Relaxed point defects in HfNbC (Pmn21)

Each is one defect in a periodic cell, named by the atoms that it adds and removes. Nearby atoms may have rearranged, and its site needn't be the most stable one. Unless it was free, the lattice is the bulk crystal's, which may come from another functional.

One interstitial C atom (C25Hf24Nb24), relaxed in r2SCAN with the lattice free:
73
Lattice="-9.7118 0.0065 -5.4244 -9.7119 -0.0065 5.4243 0 10.3616 5.4125" pbc="T T T"
Nb -9.723 2.53 -3.52
C -9.723 6.541 -1.759
C -9.723 3.749 -1.723
Nb -14.582 2.732 -0.782
Nb -11.354 2.722 -0.801
Nb -8.092 2.722 -0.801
Nb -4.864 2.732 -0.782
Hf -16.198 0.133 -0.014
Hf -12.963 0.137 -0.017
Hf -6.483 0.137 -0.017
Hf -3.248 0.133 -0.014
Hf -9.723 0.154 -0.02
Hf -12.979 5.296 0.011
Hf -9.723 5.278 0.033
Hf -6.467 5.296 0.011
C -17.821 1.37 0.959
C -14.58 1.376 0.967
C -11.344 1.374 0.959
C -8.102 1.374 0.959
C -4.866 1.376 0.968
C -1.625 1.37 0.959
C -11.337 6.54 0.969
C -8.109 6.54 0.969
C -14.579 6.559 0.961
C -4.867 6.559 0.961
Nb -16.206 2.502 1.925
Nb -12.957 2.503 1.925
Nb -9.723 2.5 1.924
Nb -6.488 2.503 1.925
Nb -3.239 2.502 1.925
Nb -12.958 7.69 1.903
Nb -9.723 7.704 1.914
Nb -6.488 7.69 1.903
Hf -17.859 5.142 2.723
Hf -14.587 5.102 2.713
Hf -11.357 5.099 2.721
Hf -8.089 5.099 2.721
Hf -4.859 5.102 2.713
Hf -1.587 5.142 2.723
Hf -14.576 10.281 2.688
Hf -11.343 10.286 2.69
Hf -8.103 10.286 2.69
Hf -4.87 10.281 2.688
C -16.204 3.862 3.672
C -12.967 3.856 3.68
C -9.723 3.859 3.66
C -6.479 3.856 3.68
C -3.242 3.862 3.672
C -16.204 9.039 3.662
C -12.964 9.042 3.658
C -9.723 9.038 3.678
C -6.482 9.042 3.658
C -3.241 9.039 3.662
Nb -11.341 2.719 4.63
Nb -8.105 2.719 4.63
Nb -17.876 7.85 4.59
Nb -1.57 7.85 4.59
Nb -14.589 7.905 4.613
Nb -11.354 7.908 4.61
Nb -8.092 7.908 4.61
Nb -4.857 7.905 4.613
Hf -9.723 0.106 5.432
Hf -12.964 5.31 5.414
Hf -9.723 5.302 5.403
Hf -6.482 5.31 5.414
C -11.346 6.561 6.376
C -8.1 6.561 6.376
Nb -12.986 7.701 7.316
Nb -9.723 7.695 7.309
Nb -6.46 7.701 7.316
Hf -11.357 10.291 8.119
Hf -8.089 10.291 8.119
C -9.723 9.15 9.05
